Relaxed structures: Fddd InOF(100) on R-3c CaCO3(10-14)

2 cells of InOF(100) on 2 of CaCO3(10-14), with [010] along [20-2-1]; the film is strained by −2.0% and −4.1% in the plane and +3.7% along its normal. The learned potential PET-MAD placed the film on the substrate, for up to three pairs of terminations. DFT then relaxed up to 6 Å on each side of the interface, with the rest of the substrate held and the rest of the film rigid, and the same atoms of each slab alone.

The interface (24 C, 24 Ca, 44 F, 44 In and 116 O atoms), relaxed in r2SCAN+rVV10:
252
Lattice="0 8.0444 0 -10.0129 0 0 0 0 51.2" pbc="T T F"
O -5.831 1.812 6.605
O -0.825 1.812 6.605
O -9.201 5.827 6.612
O -4.195 5.827 6.612
O -8.761 2.42 7.184
O -3.755 2.42 7.184
O -6.27 6.442 7.184
O -1.264 6.442 7.184
C -5.043 2.534 7.28
C -0.036 2.534 7.28
C -9.989 6.555 7.28
C -4.982 6.555 7.28
Ca -7.494 0.426 7.359
Ca -2.487 0.426 7.359
Ca -7.532 4.445 7.361
Ca -2.525 4.445 7.361
O -5.521 3.443 8.084
O -0.515 3.443 8.084
O -9.51 7.471 8.077
O -4.503 7.471 8.077
O -6.901 0.83 9.555
O -1.895 0.83 9.555
O -8.123 4.855 9.554
O -3.116 4.855 9.554
C -7.52 1.647 10.334
C -2.514 1.647 10.334
O -8.803 1.677 10.341
O -3.796 1.677 10.341
Ca -5.015 3.685 10.331
Ca -0.008 3.685 10.331
C -7.505 5.67 10.335
O -6.221 5.7 10.344
C -2.498 5.67 10.335
O -1.215 5.7 10.344
Ca -10.009 7.705 10.33
Ca -5.002 7.705 10.33
O -6.85 2.425 11.105
O -1.844 2.425 11.105
O -8.175 6.445 11.108
O -3.168 6.445 11.108
O -9.367 3.927 12.578
O -4.361 3.927 12.578
O -5.652 7.949 12.578
O -0.645 7.949 12.578
O -8.722 0.708 13.356
C -5.006 0.708 13.356
O -3.716 0.708 13.356
C 0 0.708 13.356
Ca -7.51 2.719 13.356
Ca -2.503 2.719 13.356
O -6.297 4.73 13.356
C -5.006 4.73 13.356
O -1.291 4.73 13.356
C 0 4.73 13.356
Ca -7.51 6.741 13.356
Ca -2.503 6.741 13.356
O -5.652 1.512 14.133
O -0.645 1.512 14.133
O -9.367 5.534 14.133
O -4.361 5.534 14.133
O -8.155 3.021 15.593
O -3.149 3.021 15.593
O -6.864 7.043 15.593
O -1.858 7.043 15.593
Ca -5.006 1.813 16.371
Ca 0 1.813 16.371
C -7.51 3.824 16.371
O -6.219 3.824 16.371
C -2.503 3.824 16.371
O -1.212 3.824 16.371
Ca -5.006 5.835 16.371
Ca 0 5.835 16.371
O -8.8 7.846 16.371
C -7.51 7.846 16.371
O -3.794 7.846 16.371
C -2.503 7.846 16.371
O -6.864 0.605 17.148
O -1.858 0.605 17.148
O -8.155 4.627 17.148
O -3.149 4.627 17.148
O -4.299 2.108 18.609
O -0.647 6.041 18.601
O -9.291 2.139 18.658
O -5.678 6.173 18.651
O -6.298 2.931 19.11
C -5.029 2.939 19.276
O -8.738 6.935 19.259
C -0.003 6.881 19.34
Ca -7.4 0.847 19.38
Ca -2.501 0.855 19.395
O -1.264 2.843 19.386
Ca -2.495 4.831 19.353
Ca -7.57 4.876 19.378
C -9.989 2.862 19.457
C -4.989 6.87 19.481
O -3.697 6.858 19.456
O -4.476 3.768 20.086
O -0.666 7.641 20.14
O -9.413 3.631 20.319
O -5.591 7.615 20.34
O -8.462 0.957 21.459
O -3.401 1.597 21.567
O -6.798 5.087 21.646
O -1.996 5.176 21.647
O -6.472 1.877 21.672
C -7.686 1.777 22.03
O -8.795 5.967 21.988
O -1.267 1.921 22.196
C -7.544 5.938 22.202
C -2.815 5.984 22.191
C -2.518 2.121 22.314
O -4.057 5.755 22.337
Ca -5.048 3.671 22.386
Ca -0.142 7.841 22.412
Ca -4.945 0.003 22.604
Ca -0.022 4.045 22.626
O -2.394 7.14 22.66
O -8.171 2.538 22.978
O -7.034 6.807 23.069
O -2.93 2.912 23.291
F -5.543 1.762 24.05
F -0.536 5.842 24.015
O -0.707 0.462 24.737
O -5.735 4.411 24.683
O -3.557 0.317 24.871
In -7.205 2.796 24.876
O -8.55 4.388 24.855
In -2.161 6.86 24.871
In -2.163 1.913 25.009
In -7.136 5.92 24.998
F -0.929 3.533 25.299
F -3.173 5.131 25.442
F -8.13 1.047 25.546
F -5.96 7.515 25.499
In -4.768 0.808 26.541
In -4.69 4.111 26.497
In -9.779 4.818 26.514
In -9.701 0.089 26.551
O -3.357 2.453 26.636
O -8.371 6.462 26.629
O -6.109 2.493 26.698
O -1.106 6.507 26.691
F -1.005 1.543 27.344
F -8.689 3.213 27.408
F -6.04 5.491 27.352
F -3.666 7.269 27.451
O -8.68 0.433 28.414
O -5.863 0.425 28.399
In -7.251 2.066 28.425
In -2.273 2.843 28.445
O -0.854 4.44 28.383
O -3.679 4.465 28.393
In -2.244 6.084 28.426
In -7.265 6.855 28.424
F -3.475 1.37 29.283
F -8.47 5.382 29.28
F -1.09 7.568 29.335
F -6.085 3.524 29.363
In -4.763 0.043 30.224
In -9.759 0.82 30.225
O -8.367 2.446 30.223
O -1.151 2.437 30.224
In -9.769 4.065 30.224
In -4.753 4.842 30.225
O -6.157 6.46 30.224
O -3.36 6.468 30.223
F -6.019 1.428 31.139
F -3.509 3.445 31.141
F -1.012 5.45 31.139
F -8.516 7.468 31.141
In -7.258 2.831 32.049
In -2.251 6.853 32.049
O -3.655 0.427 32.051
O -0.857 0.434 32.051
In -2.258 2.053 32.05
O -8.661 4.449 32.051
O -5.864 4.456 32.051
In -7.265 6.075 32.05
F -8.514 1.438 32.964
F -1.002 3.443 32.972
F -3.508 5.46 32.964
F -6.009 7.465 32.972
In -9.769 0.043 33.877
In -4.753 0.82 33.878
O -6.157 2.437 33.877
O -3.36 2.446 33.876
In -4.763 4.065 33.877
In -9.759 4.842 33.878
O -8.367 6.468 33.876
O -1.151 6.46 33.877
F -1.012 1.428 34.791
F -8.516 3.445 34.794
F -6.019 5.45 34.791
F -3.509 7.468 34.794
O -8.661 0.427 35.704
O -5.864 0.434 35.703
In -7.265 2.053 35.703
In -2.251 2.831 35.702
O -3.655 4.449 35.704
O -0.857 4.456 35.703
In -2.258 6.075 35.703
In -7.258 6.853 35.702
F -3.508 1.438 36.617
F -6.009 3.443 36.625
F -8.514 5.46 36.617
F -1.002 7.465 36.625
In -4.763 0.043 37.529
In -9.759 0.82 37.531
O -8.367 2.446 37.528
O -1.151 2.437 37.529
In -9.769 4.065 37.529
In -4.753 4.842 37.531
O -6.157 6.46 37.529
O -3.36 6.468 37.528
F -5.876 1.577 38.348
F -0.87 5.599 38.348
F -3.402 3.599 38.544
F -8.408 7.621 38.544
O -0.812 0.471 39.349
In -7.21 2.849 39.268
O -5.818 4.493 39.349
In -2.204 6.871 39.268
O -3.632 0.412 39.394
In -2.24 2.069 39.408
O -8.638 4.435 39.394
In -7.246 6.091 39.408
F -1.112 3.673 40.118
F -6.118 7.695 40.118
F -8.574 1.696 40.49
F -3.568 5.718 40.49
O -6.142 2.462 41.085
O -1.135 6.484 41.085
In -9.79 0.046 41.196
O -3.389 2.415 41.208
In -4.784 4.068 41.196
O -8.395 6.437 41.208
In -4.726 0.74 41.255
In -9.732 4.763 41.255
F -0.937 1.655 41.893
F -5.944 5.677 41.893
F -8.259 3.753 42.464
F -3.252 7.775 42.464
In -7.481 1.869 42.578
In -2.474 5.891 42.578
O -5.979 0.464 42.924
O -0.972 4.486 42.924
O -8.784 0.374 43.026
In -2.276 2.836 43.039
O -3.777 4.396 43.026
In -7.283 6.859 43.039
F -2.437 1.692 44.605
F -7.443 5.714 44.605

The strained slab of Fddd InOF(100) alone (44 F, 44 In and 44 O atoms), relaxed in r2SCAN+rVV10:
132
Lattice="0 8.0444 0 -10.0129 0 0 0 0 34.56" pbc="T T F"
F -7.074 1.621 6.622
F -2.072 5.643 6.622
O -0.723 0.371 8.14
In -7.221 2.834 8.13
O -5.729 4.394 8.139
In -2.216 6.857 8.13
O -3.535 0.439 8.25
O -8.541 4.461 8.25
In -2.031 1.86 8.579
In -7.038 5.882 8.579
F -1.246 3.743 8.7
F -6.252 7.764 8.701
F -8.562 1.662 9.301
F -3.558 5.687 9.302
In -4.779 0.734 9.909
In -9.786 4.756 9.909
In -9.727 0.043 9.958
O -6.111 2.41 9.959
In -4.72 4.066 9.957
O -1.105 6.431 9.959
O -3.366 2.459 10.072
O -8.372 6.481 10.072
F -0.939 1.68 10.674
F -5.948 5.7 10.674
F -8.384 3.689 11.068
F -3.377 7.713 11.068
In -7.268 2.063 11.741
In -2.262 6.085 11.741
O -5.875 0.404 11.768
O -8.692 0.462 11.812
O -0.869 4.426 11.768
O -3.686 4.484 11.812
In -2.298 2.841 11.884
In -7.305 6.863 11.884
F -6.086 3.562 12.641
F -1.079 7.584 12.64
F -3.63 1.578 12.83
F -8.636 5.599 12.829
In -4.754 0.036 13.625
In -9.751 0.813 13.626
O -8.358 2.439 13.624
O -1.142 2.43 13.625
In -9.76 4.058 13.625
In -4.744 4.835 13.626
O -6.149 6.453 13.625
O -3.352 6.461 13.624
F -6.01 1.421 14.539
F -3.501 3.438 14.542
F -1.003 5.443 14.539
F -8.507 7.461 14.542
O -3.646 0.42 15.452
O -0.849 0.427 15.452
In -2.25 2.047 15.451
In -7.249 2.824 15.45
O -8.653 4.442 15.452
O -5.855 4.449 15.452
In -7.256 6.069 15.451
In -2.243 6.846 15.45
F -8.506 1.431 16.365
F -0.994 3.437 16.373
F -3.499 5.453 16.365
F -6 7.459 16.373
In -9.76 0.036 17.278
In -4.744 0.813 17.279
O -6.149 2.43 17.278
O -3.352 2.439 17.276
In -4.754 4.058 17.278
In -9.751 4.835 17.279
O -8.358 6.461 17.276
O -1.142 6.453 17.278
F -1.003 1.421 18.192
F -8.507 3.438 18.195
F -6.01 5.443 18.192
F -3.501 7.461 18.195
O -8.653 0.42 19.105
O -5.855 0.427 19.104
In -7.256 2.047 19.104
In -2.243 2.824 19.103
O -3.646 4.442 19.105
O -0.849 4.449 19.104
In -2.25 6.069 19.104
In -7.249 6.846 19.103
F -3.499 1.431 20.018
F -6 3.437 20.025
F -8.506 5.453 20.018
F -0.994 7.459 20.025
In -4.754 0.036 20.93
In -9.751 0.813 20.932
O -8.358 2.439 20.929
O -1.142 2.43 20.93
In -9.76 4.058 20.93
In -4.744 4.835 20.932
O -6.149 6.453 20.93
O -3.352 6.461 20.929
F -5.868 1.57 21.749
F -0.861 5.593 21.749
F -3.393 3.592 21.945
F -8.399 7.614 21.945
O -0.803 0.464 22.749
In -7.201 2.842 22.669
O -5.809 4.486 22.749
In -2.195 6.864 22.669
O -3.623 0.406 22.795
In -2.231 2.062 22.809
O -8.629 4.428 22.795
In -7.237 6.085 22.809
F -1.103 3.666 23.519
F -6.11 7.688 23.519
F -8.566 1.689 23.891
F -3.559 5.711 23.891
O -6.133 2.455 24.486
O -1.127 6.477 24.486
In -9.782 0.039 24.597
O -3.38 2.408 24.609
In -4.775 4.061 24.597
O -8.387 6.43 24.609
In -4.717 0.734 24.656
In -9.724 4.756 24.656
F -0.929 1.648 25.294
F -5.935 5.67 25.294
F -8.25 3.746 25.865
F -3.244 7.768 25.865
In -7.472 1.863 25.979
In -2.466 5.885 25.979
O -5.97 0.457 26.325
O -0.963 4.479 26.325
O -8.775 0.367 26.427
In -2.268 2.829 26.44
O -3.769 4.389 26.427
In -7.274 6.852 26.44
F -2.428 1.685 28.006
F -7.435 5.707 28.006
